Relaxed surfaces of Ba2CoNi4Ge4 (C2/m)

Miller indices refer to the conventional cell with roughly a = 12.5 Å, b = 4.1 Å, c = 9.6 Å, beta = 118.6°. A slab's termination, or an adsorbate's site, needn't be the most stable one. Unless it was free, the lattice is the bulk crystal's, which may come from another functional.

A (001) slab (4 Ba, 2 Co, 8 Ge and 8 Ni atoms, net moment 3.2 μB), relaxed in r2SCAN:
22
Lattice="4.0725 0 0 -2.0363 6.2852 0 0 0 30.0608" pbc="T T F"
Ba 0 2.564 8.028
Ge 2.036 5.323 8.372
Ni 0 5.914 9.25
Ni 2.036 3.889 10.264
Ge 2.036 1.603 10.464
Co 2.036 6.283 10.857
Ge 0 4.688 11.269
Ni 0 2.383 11.495
Ni 2.036 0.403 12.469
Ge 0 0.93 13.367
Ba 2.036 3.792 13.83
Ba 2.036 0.69 16.231
Ge 0 3.552 16.693
Ni 2.036 4.079 17.592
Ni 0 2.099 18.566
Ge 2.036 6.078 18.792
Co 0 4.484 19.204
Ge 2.036 2.879 19.597
Ni 2.036 0.592 19.797
Ni 2.036 4.853 20.81
Ge 0 5.444 21.689
Ba 0 1.917 22.033
